Relaxed structures from a DFT study of Ru(PhEt)(chd) adsorbed on Ru(0001) precovered with 0.6 PhEt per nm²

They can include metastable forms and reference structures, such as a clean host or a free molecule. Learned potentials proposed many of the starting structures, and made any amorphous part.

A slab (C22H28Ru101), relaxed in rev-vdW-DF2 with the first 50 atoms held:
151
Lattice="13.5531 0 0 -6.7765 11.7373 0 0 0 30" pbc="T T F"
Ru 0 1.565 6
Ru 2.711 1.565 6
Ru 5.421 1.565 6
Ru 8.132 1.565 6
Ru 10.842 1.565 6
Ru -1.355 3.912 6
Ru 1.355 3.912 6
Ru 4.066 3.912 6
Ru 6.777 3.912 6
Ru 9.487 3.912 6
Ru -2.711 6.26 6
Ru 0 6.26 6
Ru 2.711 6.26 6
Ru 5.421 6.26 6
Ru 8.132 6.26 6
Ru -4.066 8.607 6
Ru -1.355 8.607 6
Ru 1.355 8.607 6
Ru 4.066 8.607 6
Ru 6.776 8.607 6
Ru -5.421 10.955 6
Ru -2.711 10.955 6
Ru 0 10.955 6
Ru 2.711 10.955 6
Ru 5.421 10.955 6
Ru 1.355 0.782 8.138
Ru 4.066 0.782 8.138
Ru 6.777 0.782 8.138
Ru 9.487 0.782 8.138
Ru 12.198 0.782 8.138
Ru 0 3.13 8.138
Ru 2.711 3.13 8.138
Ru 5.421 3.13 8.138
Ru 8.132 3.13 8.138
Ru 10.843 3.13 8.138
Ru -1.355 5.477 8.138
Ru 1.355 5.477 8.138
Ru 4.066 5.477 8.138
Ru 6.777 5.477 8.138
Ru 9.487 5.477 8.138
Ru -2.711 7.825 8.138
Ru 0 7.825 8.138
Ru 2.711 7.825 8.138
Ru 5.421 7.825 8.138
Ru 8.132 7.825 8.138
Ru -4.066 10.172 8.138
Ru -1.355 10.172 8.138
Ru 1.355 10.172 8.138
Ru 4.066 10.172 8.138
Ru 6.777 10.172 8.138
Ru -2.71 10.957 10.244
Ru -0.001 1.565 10.291
Ru 2.706 1.568 10.263
Ru 5.422 1.559 10.277
Ru 8.129 1.563 10.274
Ru 10.842 1.559 10.271
Ru -1.351 3.919 10.269
Ru 1.348 3.912 10.291
Ru 4.063 3.912 10.263
Ru 6.773 3.912 10.277
Ru 9.482 3.917 10.273
Ru -2.709 6.263 10.289
Ru -0.008 6.256 10.292
Ru 2.715 6.261 10.277
Ru 5.419 6.262 10.271
Ru 8.13 6.262 10.283
Ru -4.06 8.609 10.276
Ru -1.358 8.61 10.269
Ru 1.353 8.606 10.262
Ru 4.068 8.603 10.271
Ru 6.772 8.608 10.261
Ru -5.422 10.959 10.274
Ru -0.004 10.959 10.277
Ru 2.71 10.953 10.279
Ru 5.422 10.953 10.284
Ru 12.203 0.717 12.339
Ru 1.339 0.78 12.337
Ru 9.464 0.751 12.33
Ru 8.091 3.125 12.328
Ru 10.823 3.118 12.331
Ru 2.739 3.154 12.324
Ru 5.425 3.166 12.331
Ru 1.407 5.505 12.336
Ru 4.08 5.472 12.335
Ru 6.777 5.473 12.341
Ru 9.434 5.519 12.336
Ru -2.72 7.819 12.348
Ru 0.039 7.828 12.322
Ru 2.721 7.833 12.333
Ru 5.423 7.824 12.341
Ru 8.103 7.803 12.329
Ru 1.402 10.156 12.329
Ru 4.065 10.171 12.341
Ru 6.747 10.162 12.333
Ru 4.065 0.817 12.372
Ru 6.825 0.804 12.357
Ru 0.031 3.115 12.4
Ru -1.349 5.505 12.42
Ru -4.095 10.156 12.366
Ru -1.306 10.152 12.412
C -2.645 9.453 14.423
C -1.379 11.565 14.446
C 4.166 0.592 14.513
C -1.331 2.513 14.519
C 10.971 3.263 14.529
C -2.487 4.723 14.518
H 1.65 5.845 14.473
C -3.898 10.176 14.511
C -3.861 11.614 14.486
C -1.363 10.122 14.552
H 6.324 0.355 14.731
H 12.176 1.427 14.686
C -0.039 3.18 14.682
H 10.148 5.298 14.697
C -1.197 5.401 14.685
H -2.677 8.386 14.707
H 2.005 0.411 14.788
H 10.026 2.771 14.773
H -0.107 8.406 14.866
H -4.771 9.671 14.931
H 4.2 1.592 14.95
H 0.801 2.562 15.002
C -0.022 4.598 15.036
H -1.214 6.437 15.029
H 0.718 9.951 15.046
H 2.729 3.721 15.148
C -0.231 9.431 15.276
C 1.257 5.301 15.385
C 2.379 4.426 15.923
H 1.02 6.127 16.08
H 3.245 5.045 16.196
Ru -1.471 3.86 16.402
H 2.062 3.854 16.808
C -0.449 9.364 16.793
H -1.366 8.805 17.038
H -0.547 10.373 17.222
H 0.399 8.867 17.287
H -3.111 5.735 17.717
H 12.614 1.48 17.833
C -2.625 4.779 17.947
H 10.138 1.621 18.033
C 12.119 2.443 18.008
H 9.086 3.681 18.026
C -0.58 3.558 18.311
C -1.225 4.832 18.272
H 0.501 3.473 18.439
H -0.657 5.762 18.365
C 10.726 2.356 18.606
C 10.032 3.733 18.588
H 10.79 1.959 19.637
H 9.764 4.054 19.612

A slab (C22H28Ru101), relaxed in rev-vdW-DF2 with the first 50 atoms held:
151
Lattice="13.5531 0 0 -6.7765 11.7373 0 0 0 30" pbc="T T F"
Ru 0 1.565 6
Ru 2.711 1.565 6
Ru 5.421 1.565 6
Ru 8.132 1.565 6
Ru 10.842 1.565 6
Ru -1.355 3.912 6
Ru 1.355 3.912 6
Ru 4.066 3.912 6
Ru 6.777 3.912 6
Ru 9.487 3.912 6
Ru -2.711 6.26 6
Ru 0 6.26 6
Ru 2.711 6.26 6
Ru 5.421 6.26 6
Ru 8.132 6.26 6
Ru -4.066 8.607 6
Ru -1.355 8.607 6
Ru 1.355 8.607 6
Ru 4.066 8.607 6
Ru 6.776 8.607 6
Ru -5.421 10.955 6
Ru -2.711 10.955 6
Ru 0 10.955 6
Ru 2.711 10.955 6
Ru 5.421 10.955 6
Ru 1.355 0.782 8.138
Ru 4.066 0.782 8.138
Ru 6.777 0.782 8.138
Ru 9.487 0.782 8.138
Ru 12.198 0.782 8.138
Ru 0 3.13 8.138
Ru 2.711 3.13 8.138
Ru 5.421 3.13 8.138
Ru 8.132 3.13 8.138
Ru 10.843 3.13 8.138
Ru -1.355 5.477 8.138
Ru 1.355 5.477 8.138
Ru 4.066 5.477 8.138
Ru 6.777 5.477 8.138
Ru 9.487 5.477 8.138
Ru -2.711 7.825 8.138
Ru 0 7.825 8.138
Ru 2.711 7.825 8.138
Ru 5.421 7.825 8.138
Ru 8.132 7.825 8.138
Ru -4.066 10.172 8.138
Ru -1.355 10.172 8.138
Ru 1.355 10.172 8.138
Ru 4.066 10.172 8.138
Ru 6.777 10.172 8.138
Ru 0 1.563 10.277
Ru 2.712 1.566 10.274
Ru 5.42 1.569 10.265
Ru 8.13 1.567 10.274
Ru 10.843 1.567 10.283
Ru -1.351 3.923 10.281
Ru 1.354 3.914 10.271
Ru 4.069 3.908 10.275
Ru 6.776 3.906 10.274
Ru 9.485 3.916 10.267
Ru -2.705 6.253 10.274
Ru -0.009 6.26 10.271
Ru 2.709 6.263 10.274
Ru 5.419 6.257 10.272
Ru 8.13 6.264 10.27
Ru -4.067 8.604 10.284
Ru -1.361 8.599 10.275
Ru 1.359 8.608 10.281
Ru 4.066 8.608 10.259
Ru 6.775 8.609 10.263
Ru -5.421 10.954 10.282
Ru -2.709 10.951 10.278
Ru -0.005 10.952 10.277
Ru 2.711 10.955 10.281
Ru 5.418 10.955 10.262
Ru 1.387 0.803 12.335
Ru 4.068 0.781 12.338
Ru 6.773 0.783 12.338
Ru 9.448 0.802 12.33
Ru 12.207 0.81 12.321
Ru 0.026 3.093 12.326
Ru 2.708 3.128 12.341
Ru 5.423 3.127 12.341
Ru 8.129 3.127 12.335
Ru 10.839 3.108 12.329
Ru 4.057 5.44 12.327
Ru 6.783 5.441 12.324
Ru 1.394 5.456 12.316
Ru 9.435 5.468 12.314
Ru 2.721 7.818 12.317
Ru 8.127 7.811 12.316
Ru -4.054 10.204 12.323
Ru -1.355 10.209 12.326
Ru 1.343 10.207 12.318
Ru -1.349 5.436 12.441
Ru -2.748 7.825 12.429
Ru 0.035 7.842 12.4
Ru 5.423 7.764 12.425
Ru 4.026 10.211 12.45
Ru 6.814 10.195 12.433
H 11.027 3.524 14.438
C 4.692 8.095 14.511
C 6.125 8.096 14.517
C 3.959 9.362 14.519
C 6.85 9.366 14.518
C 6.125 10.601 14.523
C -0.514 5.764 14.586
C 0.136 7.088 14.588
C -2.132 8.2 14.593
C -0.672 8.302 14.63
C 4.656 10.618 14.563
C -1.968 5.629 14.688
C -2.754 6.879 14.672
H 0.101 4.909 14.879
H -3.807 6.824 14.947
H 1.193 7.133 14.857
H 4.18 7.213 14.905
H 6.639 7.217 14.917
H -2.713 9.074 14.891
H -0.212 9.265 14.859
H 2.942 9.343 14.927
H 7.868 9.366 14.918
H 6.632 11.485 14.921
H 9.723 0.112 15.029
H 11.256 0.991 14.96
H 8.864 4.679 14.982
C 11.002 4.322 15.231
C 10.793 0.044 15.299
C 9.582 4.394 15.773
H -1.861 3.939 16.004
H 9.272 3.401 16.132
Ru -1.24 7.032 16.366
H 9.501 5.109 16.603
C 4.168 11.648 16.821
H 5.229 11.602 17.112
H 3.679 10.732 17.188
H 10.488 0.77 17.334
H 1.144 6.209 17.624
C 0.098 6.373 17.912
H -3.561 6.856 18.011
C -2.477 6.726 18.115
C -0.296 7.736 18.135
H 0.398 8.579 18.101
H -0.355 4.293 18.154
C -1.707 7.934 18.234
H -2.143 8.934 18.291
H -2.622 4.613 18.503
C -0.536 5.237 18.693
C -2.047 5.478 18.869
H -0.033 5.127 19.672
H -2.307 5.583 19.939

A slab (C22H28Ru101), relaxed in rev-vdW-DF2 with the first 50 atoms held:
151
Lattice="13.5531 0 0 -6.7765 11.7373 0 0 0 30" pbc="T T F"
Ru 0 1.565 6
Ru 2.711 1.565 6
Ru 5.421 1.565 6
Ru 8.132 1.565 6
Ru 10.842 1.565 6
Ru -1.355 3.912 6
Ru 1.355 3.912 6
Ru 4.066 3.912 6
Ru 6.777 3.912 6
Ru 9.487 3.912 6
Ru -2.711 6.26 6
Ru 0 6.26 6
Ru 2.711 6.26 6
Ru 5.421 6.26 6
Ru 8.132 6.26 6
Ru -4.066 8.607 6
Ru -1.355 8.607 6
Ru 1.355 8.607 6
Ru 4.066 8.607 6
Ru 6.776 8.607 6
Ru -5.421 10.955 6
Ru -2.711 10.955 6
Ru 0 10.955 6
Ru 2.711 10.955 6
Ru 5.421 10.955 6
Ru 1.355 0.782 8.138
Ru 4.066 0.782 8.138
Ru 6.777 0.782 8.138
Ru 9.487 0.782 8.138
Ru 12.198 0.782 8.138
Ru 0 3.13 8.138
Ru 2.711 3.13 8.138
Ru 5.421 3.13 8.138
Ru 8.132 3.13 8.138
Ru 10.843 3.13 8.138
Ru -1.355 5.477 8.138
Ru 1.355 5.477 8.138
Ru 4.066 5.477 8.138
Ru 6.777 5.477 8.138
Ru 9.487 5.477 8.138
Ru -2.711 7.825 8.138
Ru 0 7.825 8.138
Ru 2.711 7.825 8.138
Ru 5.421 7.825 8.138
Ru 8.132 7.825 8.138
Ru -4.066 10.172 8.138
Ru -1.355 10.172 8.138
Ru 1.355 10.172 8.138
Ru 4.066 10.172 8.138
Ru 6.777 10.172 8.138
Ru 9.485 3.914 10.244
Ru 0 1.565 10.263
Ru 2.71 1.562 10.269
Ru 5.418 1.567 10.264
Ru 8.136 1.566 10.268
Ru 10.837 1.566 10.275
Ru -1.36 3.914 10.275
Ru 1.358 3.91 10.286
Ru 4.066 3.91 10.278
Ru 6.775 3.916 10.274
Ru -2.712 6.256 10.264
Ru -0.001 6.253 10.285
Ru 2.709 6.262 10.281
Ru 5.419 6.263 10.279
Ru 8.127 6.26 10.272
Ru -4.069 8.607 10.264
Ru -1.358 8.609 10.277
Ru 1.359 8.611 10.271
Ru 4.062 8.607 10.286
Ru 6.776 8.61 10.275
Ru -5.42 10.956 10.269
Ru -2.713 10.958 10.281
Ru 0.004 10.953 10.284
Ru 2.704 10.955 10.299
Ru 5.425 10.957 10.285
Ru 1.361 0.778 12.337
Ru 4.071 0.785 12.342
Ru 6.736 0.787 12.324
Ru 9.486 0.775 12.343
Ru 12.239 0.763 12.328
Ru 0.042 3.115 12.329
Ru 2.717 3.129 12.343
Ru 5.391 3.116 12.333
Ru 1.356 5.413 12.344
Ru 4.094 5.445 12.335
Ru -1.346 5.462 12.338
Ru 6.729 5.508 12.347
Ru -0.028 7.816 12.35
Ru 5.458 7.814 12.332
Ru -2.742 7.856 12.318
Ru 8.127 7.86 12.333
Ru -4.065 10.164 12.341
Ru -1.408 10.203 12.336
Ru 4.113 10.201 12.338
Ru 6.796 10.17 12.337
Ru 8.101 3.114 12.367
Ru 10.89 3.106 12.416
Ru 9.484 5.511 12.371
Ru 2.736 7.809 12.382
Ru 1.352 10.207 12.391
C 9.532 2.426 14.427
C 10.834 4.515 14.449
H 4.274 10.504 14.399
C 8.29 3.171 14.508
C 8.353 4.61 14.481
C 9.614 5.3 14.515
C 1.27 7.151 14.474
C 10.824 3.072 14.558
H 1.236 6.06 14.627
C 0.012 7.895 14.572
H 9.492 1.36 14.71
H -1.783 5.016 14.747
C 2.555 7.817 14.678
H 7.453 5.167 14.774
H -0.919 7.373 14.805
C 0.085 9.333 14.761
C 1.367 10.021 14.759
H 12.006 1.316 14.931
H 7.408 2.687 14.934
H 9.657 6.304 14.944
C 2.582 9.246 14.941
H -0.839 9.913 14.874
H -0.648 2.83 15.033
H 3.414 7.203 14.951
H 5.325 8.353 15.127
H 1.373 11.065 15.078
C 11.936 2.362 15.295
C 3.857 9.953 15.301
C 4.973 9.09 15.87
H 3.607 10.783 15.986
H 5.84 9.717 16.123
Ru 1.168 8.413 16.43
C 11.733 2.376 16.815
H 4.645 8.556 16.773
H 10.789 1.881 17.094
H -1.858 3.407 17.2
H -0.997 1.852 17.323
H -0.082 6.128 17.509
C 0.555 6.946 17.87
H -1.179 8.35 18.041
C -0.101 8.2 18.126
H 2.287 5.719 18.151
H 2.891 9.787 18.231
C 2.182 8.951 18.264
C 0.792 9.299 18.326
H 0.423 10.325 18.402
H 3.706 7.478 18.641
C 1.749 6.509 18.698
C 2.681 7.704 18.974
H 1.403 6.048 19.642
H 2.752 7.906 20.059

A slab (C22H28Ru101), relaxed in rev-vdW-DF2 with the first 50 atoms held:
151
Lattice="13.5531 0 0 -6.7765 11.7373 0 0 0 30" pbc="T T F"
Ru 0 1.565 6
Ru 2.711 1.565 6
Ru 5.421 1.565 6
Ru 8.132 1.565 6
Ru 10.842 1.565 6
Ru -1.355 3.912 6
Ru 1.355 3.912 6
Ru 4.066 3.912 6
Ru 6.777 3.912 6
Ru 9.487 3.912 6
Ru -2.711 6.26 6
Ru 0 6.26 6
Ru 2.711 6.26 6
Ru 5.421 6.26 6
Ru 8.132 6.26 6
Ru -4.066 8.607 6
Ru -1.355 8.607 6
Ru 1.355 8.607 6
Ru 4.066 8.607 6
Ru 6.776 8.607 6
Ru -5.421 10.955 6
Ru -2.711 10.955 6
Ru 0 10.955 6
Ru 2.711 10.955 6
Ru 5.421 10.955 6
Ru 1.355 0.782 8.138
Ru 4.066 0.782 8.138
Ru 6.777 0.782 8.138
Ru 9.487 0.782 8.138
Ru 12.198 0.782 8.138
Ru 0 3.13 8.138
Ru 2.711 3.13 8.138
Ru 5.421 3.13 8.138
Ru 8.132 3.13 8.138
Ru 10.843 3.13 8.138
Ru -1.355 5.477 8.138
Ru 1.355 5.477 8.138
Ru 4.066 5.477 8.138
Ru 6.777 5.477 8.138
Ru 9.487 5.477 8.138
Ru -2.711 7.825 8.138
Ru 0 7.825 8.138
Ru 2.711 7.825 8.138
Ru 5.421 7.825 8.138
Ru 8.132 7.825 8.138
Ru -4.066 10.172 8.138
Ru -1.355 10.172 8.138
Ru 1.355 10.172 8.138
Ru 4.066 10.172 8.138
Ru 6.777 10.172 8.138
Ru 0.002 1.569 10.275
Ru 2.709 1.566 10.265
Ru 5.419 1.561 10.276
Ru 8.131 1.562 10.266
Ru 10.842 1.559 10.266
Ru -1.346 3.918 10.273
Ru 1.344 3.905 10.284
Ru 4.065 3.914 10.275
Ru 6.775 3.911 10.277
Ru 9.482 3.916 10.267
Ru -2.711 6.264 10.275
Ru -0.011 6.254 10.281
Ru 2.714 6.259 10.282
Ru 5.421 6.26 10.253
Ru 8.129 6.266 10.277
Ru -4.069 8.607 10.283
Ru -1.357 8.603 10.271
Ru 1.347 8.606 10.277
Ru 4.064 8.604 10.275
Ru 6.769 8.609 10.264
Ru -5.42 10.954 10.277
Ru -2.709 10.957 10.277
Ru -0.001 10.956 10.267
Ru 2.708 10.957 10.281
Ru 5.425 10.954 10.283
Ru 12.195 0.734 12.327
Ru 1.391 0.757 12.331
Ru 4.058 0.786 12.343
Ru 6.781 0.782 12.34
Ru 9.462 0.765 12.333
Ru 2.745 3.119 12.328
Ru 5.418 3.091 12.329
Ru 8.113 3.086 12.318
Ru 10.828 3.12 12.327
Ru 1.396 5.506 12.327
Ru 4.053 5.464 12.319
Ru 9.478 5.493 12.306
Ru 2.669 7.846 12.323
Ru -2.688 7.867 12.33
Ru 0.001 7.851 12.336
Ru -4.037 10.192 12.334
Ru -1.351 10.171 12.338
Ru 1.35 10.173 12.339
Ru 4.033 10.194 12.333
Ru 6.789 10.205 12.326
Ru 0.038 3.105 12.41
Ru 6.789 5.421 12.426
Ru 8.16 7.848 12.44
Ru 5.37 7.863 12.44
Ru -1.355 5.503 12.453
C -1.276 2.535 14.492
C 11.044 3.32 14.514
C -2.366 4.783 14.509
C 6.035 5.733 14.496
H 1.787 5.772 14.514
C 7.465 5.798 14.524
C 5.25 6.967 14.49
C 8.13 7.101 14.536
C 7.347 8.302 14.536
C 5.882 8.258 14.589
H 12.197 1.453 14.662
C 0.035 3.162 14.684
C -1.053 5.419 14.695
H 10.299 5.377 14.737
H 4.263 9.706 14.728
H 10.092 2.851 14.781
H 5.552 4.833 14.886
H 8.004 4.941 14.941
H 4.229 6.896 14.881
H 7.834 9.204 14.91
H 0.855 2.51 14.989
H -1.036 6.457 15.036
H 9.135 7.164 14.963
H 6.438 11.05 14.997
C 0.088 4.574 15.056
H 2.847 3.646 15.185
C 5.113 9.345 15.348
C 1.381 5.241 15.424
C 5.921 10.542 15.833
C 2.471 4.328 15.968
H 1.155 6.066 16.122
H 4.635 8.862 16.221
H 3.328 4.923 16.319
H 5.248 11.276 16.302
Ru -1.394 3.859 16.396
H 6.68 10.254 16.577
H 2.111 3.721 16.812
H -3.036 5.743 17.693
H 12.655 1.47 17.828
H 9.152 3.675 17.924
C -2.563 4.781 17.923
H 10.181 1.608 18.036
C -1.389 2.435 17.997
C -0.53 3.543 18.313
C -1.169 4.821 18.274
H -0.598 5.747 18.379
H 0.548 3.451 18.458
C 10.071 3.736 18.53
C 10.767 2.359 18.589
H 9.75 4.06 19.538
H 10.828 1.994 19.631

A slab (C22H28Ru101), relaxed in rev-vdW-DF2 with the first 50 atoms held:
151
Lattice="13.5531 0 0 -6.7765 11.7373 0 0 0 30" pbc="T T F"
Ru 0 1.565 6
Ru 2.711 1.565 6
Ru 5.421 1.565 6
Ru 8.132 1.565 6
Ru 10.842 1.565 6
Ru -1.355 3.912 6
Ru 1.355 3.912 6
Ru 4.066 3.912 6
Ru 6.777 3.912 6
Ru 9.487 3.912 6
Ru -2.711 6.26 6
Ru 0 6.26 6
Ru 2.711 6.26 6
Ru 5.421 6.26 6
Ru 8.132 6.26 6
Ru -4.066 8.607 6
Ru -1.355 8.607 6
Ru 1.355 8.607 6
Ru 4.066 8.607 6
Ru 6.776 8.607 6
Ru -5.421 10.955 6
Ru -2.711 10.955 6
Ru 0 10.955 6
Ru 2.711 10.955 6
Ru 5.421 10.955 6
Ru 1.355 0.782 8.138
Ru 4.066 0.782 8.138
Ru 6.777 0.782 8.138
Ru 9.487 0.782 8.138
Ru 12.198 0.782 8.138
Ru 0 3.13 8.138
Ru 2.711 3.13 8.138
Ru 5.421 3.13 8.138
Ru 8.132 3.13 8.138
Ru 10.843 3.13 8.138
Ru -1.355 5.477 8.138
Ru 1.355 5.477 8.138
Ru 4.066 5.477 8.138
Ru 6.777 5.477 8.138
Ru 9.487 5.477 8.138
Ru -2.711 7.825 8.138
Ru 0 7.825 8.138
Ru 2.711 7.825 8.138
Ru 5.421 7.825 8.138
Ru 8.132 7.825 8.138
Ru -4.066 10.172 8.138
Ru -1.355 10.172 8.138
Ru 1.355 10.172 8.138
Ru 4.066 10.172 8.138
Ru 6.777 10.172 8.138
Ru 8.129 1.565 10.246
Ru 0.003 1.561 10.283
Ru 2.711 1.562 10.278
Ru 5.422 1.567 10.279
Ru 10.845 1.571 10.28
Ru -1.356 3.913 10.286
Ru 1.353 3.914 10.269
Ru 4.066 3.912 10.284
Ru 6.772 3.91 10.277
Ru 9.492 3.913 10.268
Ru -2.715 6.263 10.277
Ru 0.004 6.264 10.271
Ru 2.711 6.258 10.277
Ru 5.422 6.264 10.274
Ru 8.131 6.26 10.271
Ru -4.068 8.609 10.275
Ru -1.359 8.607 10.272
Ru 1.354 8.607 10.286
Ru 4.07 8.607 10.276
Ru 6.776 8.609 10.273
Ru -5.423 10.952 10.273
Ru -2.714 10.957 10.266
Ru 0.003 10.958 10.276
Ru 2.708 10.953 10.276
Ru 5.422 10.955 10.265
Ru 1.36 0.777 12.343
Ru 4.024 0.774 12.336
Ru 12.234 0.76 12.333
Ru 0.009 3.095 12.335
Ru 2.711 3.127 12.342
Ru 10.872 3.123 12.341
Ru 1.398 5.486 12.328
Ru 4.07 5.476 12.341
Ru 6.77 5.512 12.333
Ru 9.461 5.519 12.326
Ru -2.726 7.847 12.332
Ru 0.005 7.85 12.337
Ru 2.718 7.829 12.342
Ru 5.423 7.823 12.344
Ru 8.131 7.825 12.342
Ru -1.386 10.141 12.334
Ru 4.096 10.145 12.332
Ru -4.069 10.167 12.34
Ru 6.777 10.172 12.344
Ru 6.735 0.757 12.403
Ru 9.518 0.763 12.371
Ru 5.375 3.156 12.355
Ru 8.134 3.163 12.37
Ru -1.367 5.472 12.387
Ru 1.356 10.122 12.353
H -0.773 6.001 14.131
C 8.051 0.075 14.429
C 6.837 2.219 14.443
C 6.786 0.774 14.545
C 9.318 0.768 14.515
C 9.32 2.207 14.483
C 8.085 2.949 14.515
H 5.923 2.766 14.728
H 0.281 3.775 14.7
C -1.39 5.197 14.705
H 1.274 10.745 14.709
H 10.239 2.726 14.788
H 10.178 0.239 14.932
H 8.083 3.955 14.944
H 4.686 0.592 14.969
H -1.214 10.792 14.95
C -0.642 4.081 15.222
H -2.997 6.601 15.191
C 5.638 0.113 15.274
H 12.635 0.874 15.279
H 2.126 7.02 15.255
H 0.397 8.531 15.4
C -2.476 5.693 15.508
C 1.882 7.223 16.314
C 12.685 0.893 16.383
C -1.004 3.405 16.417
C 0.757 8.265 16.413
H 0.804 2.269 16.488
H 13.273 0.019 16.698
C -2.858 5.031 16.699
C 5.797 0.183 16.799
H 11.664 0.782 16.779
H 2.117 5.068 16.779
Ru -0.669 5.615 16.779
H 2.817 7.599 16.771
C -0.227 2.199 16.872
H 1.126 9.207 16.867
C 1.47 5.928 16.991
H 5.836 1.229 17.142
H -0.053 11.421 17.122
C -2.092 3.93 17.178
C -0.41 7.728 17.223
H -1.311 8.354 17.211
H 9.869 5.424 17.295
H -1.825 11.427 17.299
H -0.164 2.197 17.973
H 11.2 3.463 18.131
C 0.829 5.95 18.274
C -0.194 6.941 18.402
H 1.015 5.214 19.059
H -0.83 6.997 19.289
